Relaxed structures: P3121 BaZnO2(10-10) on P63/mmc InGaO3(0001)

1 cell of BaZnO2(10-10) on 4 of InGaO3(0001), with [1-210] along [01-10]; the film is strained by −0.9% and −1.9% in the plane and +1.8% along its normal. The learned potential PET-MAD placed the film on the substrate, for up to three pairs of terminations. DFT then relaxed up to 6 Å on each side of the interface, with the rest of the substrate held and the rest of the film rigid, and the same atoms of each slab alone.

The strained slab of P3121 BaZnO2(10-10) alone (12 Ba, 24 O and 12 Zn atoms), relaxed in r2SCAN+rVV10:
48
Lattice="-4.9823 -2.8765 0 3.3215 -5.753 0 0 0 33.6" pbc="T T F"
O -2.154 -3.28 7.048
Ba -1.419 -0.996 7.394
Zn -0.662 -4.142 7.681
O -0.278 -5.864 8.239
O -0.039 -2.866 9.049
Ba -3.015 -4.149 9.387
Zn -1.036 -6.959 9.632
O 2.903 -5.687 9.604
Zn -0.813 -1.72 10.518
O -2.693 -1.813 10.582
Ba 0.737 -4.693 10.836
O -1.728 -5.751 11.093
O 0.364 -1.962 12.005
Ba -0.766 -8.062 12.664
Zn -2.809 -5.41 12.663
O 1.734 -4.397 13.298
O -2.557 -4.321 14.22
Ba -0.42 -2.75 14.453
O 0.368 -7.116 14.818
Zn 1.411 -5.526 14.802
Zn -3.289 -3.136 15.688
O -0.206 -0.355 15.672
Ba -1.802 -6.117 16.047
O 0.752 -4.312 16.276
O -2.158 -3.429 17.198
Ba 1.725 -6.623 17.831
Zn -0.318 -3.972 17.83
O -0.758 -5.836 18.465
O -0.066 -2.883 19.387
Ba -2.912 -4.188 19.62
Zn -1.08 -6.965 19.969
O 2.859 -5.677 19.985
O -2.697 -1.793 20.839
Zn -0.798 -1.698 20.855
Ba 0.689 -4.678 21.215
O -1.739 -5.75 21.443
O 0.412 -1.954 22.328
Ba -0.873 -8.025 22.878
Zn -2.833 -5.495 23.031
O 1.689 -4.495 23.599
O -2.431 -4.614 24.728
Ba -0.395 -2.841 24.846
O 0.399 -7.279 25.051
Zn 1.333 -5.602 25.263
Zn -3.423 -3.283 25.589
O -0.21 -0.366 25.98
Ba -1.769 -6.387 26.549
O 0.625 -4.329 26.492

The interface (12 Ba, 12 Ga, 12 In, 60 O and 12 Zn atoms), relaxed in r2SCAN+rVV10:
108
Lattice="-4.9823 -2.8765 0 3.3215 -5.753 0 0 0 53.76" pbc="T T F"
O -0.396 -5.986 6.801
O -2.057 -3.109 6.801
Ga -1.288 -4.582 7.501
Ga -2.949 -1.706 7.501
O -1.617 -4.769 9.283
O -3.278 -1.892 9.283
O 1.619 -4.818 9.365
O -0.042 -1.941 9.365
In 3.279 -5.777 10.321
In 1.618 -2.9 10.321
In 0.03 -5.734 10.477
In -1.631 -2.858 10.477
O -1.651 -6.705 11.408
O -3.312 -3.828 11.408
O 1.65 -6.716 11.485
O -0.011 -3.84 11.485
Ga -1.661 -6.712 13.402
O 0 -5.753 13.402
Ga -3.322 -3.835 13.402
Ga 0 -3.835 13.402
O -1.661 -2.877 13.402
O 1.661 -2.876 13.402
Ga -1.661 -0.959 13.402
O 0 0 13.402
O -1.661 -6.712 15.357
O -3.322 -3.835 15.357
O 0 -3.835 15.357
O -1.661 -0.959 15.357
In 0 -5.753 16.409
In -1.661 -2.877 16.409
In 1.661 -2.876 16.409
In 0 0 16.409
O -1.661 -4.794 17.46
O 1.661 -4.794 17.46
O -3.322 -1.918 17.46
O 0 -1.918 17.46
O 0 -5.753 19.415
Ga -1.661 -4.794 19.415
Ga 1.661 -4.794 19.415
O -1.661 -2.877 19.415
O 1.661 -2.876 19.415
Ga -3.322 -1.918 19.415
Ga 0 -1.918 19.415
O 0 0 19.415
O -0.033 -1.918 21.321
O 0.058 -7.606 21.445
O -1.712 -4.81 21.367
O 1.656 -4.844 21.36
In -1.659 -8.613 22.286
In 1.6 -2.889 22.372
In -0.043 -5.732 22.477
In -1.642 -2.908 22.538
O 0.012 -3.9 23.401
O -1.748 -6.666 23.542
O -3.413 -3.834 23.464
O -1.237 -1.119 23.708
Ga 0.308 -1.246 24.892
Ga -2.148 -6.585 25.401
O 1.103 -2.775 25.609
O -1.482 -8.342 25.88
O -1.116 -5.641 26.592
Zn 0.082 -4.134 26.805
Zn -1.364 -7.449 27.759
O 1.753 -4.394 27.809
Ba -3.265 -4.599 28.107
O -0.641 -3.022 28.257
O -0.246 -7.8 29.18
Ba 0.354 -5.225 29.8
Zn -1.67 -2.537 29.756
O -2.146 -4.412 30.467
O -1.44 -1.468 31.321
Ba -4.288 -2.791 31.605
Zn -2.48 -5.585 31.928
O 1.457 -4.295 31.968
O -0.771 -6.165 32.798
Zn 1.129 -6.07 32.814
Ba -0.706 -3.298 33.173
O -3.134 -4.369 33.402
O 2.26 -6.363 34.324
Ba -2.16 -6.68 34.957
Zn -4.204 -4.029 34.956
O 0.339 -3.016 35.591
O -3.952 -2.94 36.513
Ba -1.815 -1.369 36.746
O -1.026 -5.735 37.111
Zn 0.016 -4.146 37.095
Zn -1.362 -7.508 37.981
O 1.721 -4.727 37.965
Ba -3.197 -4.736 38.34
O -0.643 -2.931 38.569
O -0.231 -7.801 39.491
Ba 0.331 -5.242 40.124
Zn -1.713 -2.591 40.123
O -2.152 -4.455 40.758
O -1.475 -1.477 41.663
Ba -4.317 -2.791 41.902
Zn -2.483 -5.573 42.275
O 1.453 -4.302 42.301
Zn 1.091 -6.083 43.147
O -0.807 -6.185 43.169
Ba -0.687 -3.28 43.502
O -3.132 -4.329 43.695
O 2.196 -6.338 44.688
Ba -2.247 -6.732 45.304
Zn -4.15 -3.987 45.294
O 0.297 -2.934 45.919
O -3.835 -2.54 46.471
Ba -1.619 -1.739 46.932

The strained slab of P3121 BaZnO2(10-10) alone (12 Ba, 24 O and 12 Zn atoms), relaxed in r2SCAN+rVV10:
48
Lattice="-4.9823 -2.8765 0 3.3215 -5.753 0 0 0 33.6" pbc="T T F"
O -1.398 -5.562 6.704
Zn 0.022 -4.483 7.057
Zn -1.464 -7.136 7.714
O 1.71 -4.707 7.795
Ba -3.432 -4.549 7.913
O -0.542 -3.04 8.309
O -0.316 -7.825 9.031
Zn -1.762 -2.573 9.667
Ba 0.27 -5.256 9.891
O -2.306 -4.463 10.346
O -1.549 -1.519 11.274
Ba -4.36 -2.835 11.508
Zn -2.547 -5.591 11.871
O 1.412 -4.313 11.978
O -0.839 -6.188 12.755
Zn 1.061 -6.093 12.771
Ba -0.774 -3.321 13.13
O -3.202 -4.392 13.359
O 2.192 -6.386 14.281
Ba -2.229 -6.703 14.914
Zn -4.272 -4.052 14.913
O 0.271 -3.039 15.548
O -4.02 -2.963 16.47
Ba -1.883 -1.392 16.703
O -1.095 -5.758 17.068
Zn -0.052 -4.168 17.052
Zn -1.43 -7.531 17.938
O 1.652 -4.75 17.922
Ba -3.265 -4.759 18.297
O -0.711 -2.954 18.526
O -0.299 -7.824 19.448
Ba 0.262 -5.265 20.081
Zn -1.781 -2.614 20.08
O -2.22 -4.478 20.715
O -1.544 -1.5 21.62
Ba -4.385 -2.814 21.859
Zn -2.551 -5.596 22.232
O 1.385 -4.325 22.258
O -0.876 -6.208 23.126
Zn 1.023 -6.106 23.103
Ba -0.756 -3.303 23.459
O -3.2 -4.352 23.652
O 2.128 -6.361 24.644
Ba -2.316 -6.755 25.261
Zn -4.218 -4.01 25.251
O 0.228 -2.957 25.875
O -3.903 -2.563 26.428
Ba -1.687 -1.762 26.889

The interface (12 Ba, 12 Ga, 12 In, 60 O and 12 Zn atoms), relaxed in r2SCAN+rVV10:
108
Lattice="-4.9823 -2.8765 0 3.3215 -5.753 0 0 0 53.76" pbc="T T F"
O -0.396 -5.986 6.73
O -2.057 -3.109 6.73
Ga -1.288 -4.582 7.43
Ga -2.949 -1.706 7.43
O -1.617 -4.769 9.212
O -3.278 -1.892 9.212
O 1.619 -4.818 9.294
O -0.042 -1.941 9.294
In 3.279 -5.777 10.25
In 1.618 -2.9 10.25
In 0.03 -5.734 10.406
In -1.631 -2.858 10.406
O -1.651 -6.705 11.337
O -3.312 -3.828 11.337
O 1.65 -6.716 11.413
O -0.011 -3.84 11.413
Ga -1.661 -6.712 13.331
O 0 -5.753 13.331
Ga -3.322 -3.835 13.331
Ga 0 -3.835 13.331
O -1.661 -2.877 13.331
O 1.661 -2.876 13.331
Ga -1.661 -0.959 13.331
O 0 0 13.331
O -1.661 -6.712 15.286
O -3.322 -3.835 15.286
O 0 -3.835 15.286
O -1.661 -0.959 15.286
In 0 -5.753 16.338
In -1.661 -2.877 16.338
In 1.661 -2.876 16.338
In 0 0 16.338
O -1.661 -4.794 17.389
O 1.661 -4.794 17.389
O -3.322 -1.918 17.389
O 0 -1.918 17.389
O 0 -5.753 19.344
Ga -1.661 -4.794 19.344
Ga 1.661 -4.794 19.344
O -1.661 -2.877 19.344
O 1.661 -2.876 19.344
Ga -3.322 -1.918 19.344
Ga 0 -1.918 19.344
O 0 0 19.344
O -0.075 -7.71 21.308
O 1.657 -4.828 21.256
O -1.608 -4.738 21.328
O 0.003 -1.93 21.303
In 1.657 -2.872 22.171
In 0.019 -5.803 22.416
In 3.262 -5.76 22.435
In -1.682 -2.874 22.352
O -1.785 -6.612 23.384
O -1.688 -1.081 23.356
O -3.316 -3.794 23.512
O 0.381 -4.024 23.569
Ga 1.936 -4.12 24.809
O 2.923 -5.587 25.283
Ga -3.804 -3.75 25.332
O 1.374 -2.695 25.8
Ba -1.358 -1.69 26.865
O -3.298 -3.211 27.019
O 1.892 -5.239 28.047
Ba -2.607 -5.63 28.375
Zn -4.561 -2.842 28.523
O 0.036 -1.879 29.093
O -0.843 -7.546 30.052
Ba 1.193 -5.961 30.377
O -1.376 -4.602 30.564
Zn -0.322 -3.02 30.597
Zn -1.675 -6.361 31.457
O 1.4 -3.58 31.468
Ba -3.495 -3.617 31.855
O -0.919 -1.826 32.125
O -0.558 -6.652 32.997
Ba 0.004 -4.093 33.63
Zn -2.039 -1.442 33.629
O -2.479 -3.306 34.264
O 1.534 -6.106 35.186
Ba -1.311 -7.411 35.419
Zn -2.802 -4.435 35.768
O 1.138 -3.147 35.784
O -1.097 -5.016 36.638
Zn 0.802 -4.921 36.655
Ba -1.033 -2.149 37.014
O -3.461 -3.22 37.242
O 1.934 -5.214 38.165
Ba -2.487 -5.532 38.797
Zn -4.531 -2.88 38.797
O 0.012 -1.868 39.431
O -0.957 -7.544 40.353
Ba 1.18 -5.973 40.586
Zn -0.31 -2.997 40.935
O -1.353 -4.586 40.952
Zn -1.686 -6.37 41.839
O 1.394 -3.578 41.806
Ba -3.528 -3.566 42.235
O -0.997 -1.795 42.437
O -0.594 -6.733 43.363
Ba -0.003 -4.104 43.848
Zn -2.01 -1.44 44.053
O -2.502 -3.305 44.711
O 1.522 -5.908 45.416
Ba -1.233 -7.653 45.817
O 1.198 -3.111 45.926
Zn -2.489 -4.654 46.014
Zn 0.54 -4.673 46.663
O -1.091 -5.384 47.014

The strained slab of P3121 BaZnO2(10-10) alone (12 Ba, 24 O and 12 Zn atoms), relaxed in r2SCAN+rVV10:
48
Lattice="-4.9823 -2.8765 0 3.3215 -5.753 0 0 0 33.6" pbc="T T F"
Ba -1.287 -1.847 6.724
O -3.12 -3.394 7.127
O 1.96 -5.338 7.722
Ba -2.624 -5.657 8.371
Zn -4.484 -2.904 8.351
O -0.073 -2 8.95
O -0.966 -7.624 9.954
Ba 1.162 -6.038 10.143
O -1.431 -4.686 10.483
Zn -0.391 -3.093 10.487
O 1.339 -3.669 11.321
Zn -1.731 -6.443 11.376
Ba -3.558 -3.668 11.747
O -0.989 -1.861 11.973
O -0.59 -6.721 12.882
Ba -0.029 -4.162 13.514
Zn -2.072 -1.51 13.514
O -2.512 -3.374 14.149
O 1.501 -6.175 15.071
Ba -1.344 -7.48 15.303
Zn -2.834 -4.503 15.652
O 1.105 -3.216 15.669
O -1.13 -5.085 16.523
Zn 0.769 -4.989 16.539
Ba -1.065 -2.217 16.898
O -3.494 -3.289 17.127
O 1.901 -5.283 18.049
Ba -2.52 -5.6 18.682
Zn -4.564 -2.949 18.681
O -0.021 -1.936 19.316
O -0.99 -7.613 20.238
Ba 1.147 -6.042 20.471
O -1.386 -4.654 20.836
Zn -0.343 -3.065 20.82
Zn -1.719 -6.438 21.724
O 1.361 -3.647 21.69
Ba -3.561 -3.634 22.12
O -1.03 -1.864 22.321
O -0.626 -6.802 23.248
Ba -0.036 -4.172 23.732
Zn -2.043 -1.508 23.938
O -2.535 -3.374 24.595
O 1.489 -5.977 25.3
Ba -1.266 -7.721 25.701
O 1.165 -3.179 25.811
Zn -2.522 -4.723 25.898
Zn 0.507 -4.742 26.547
O -1.124 -5.453 26.899
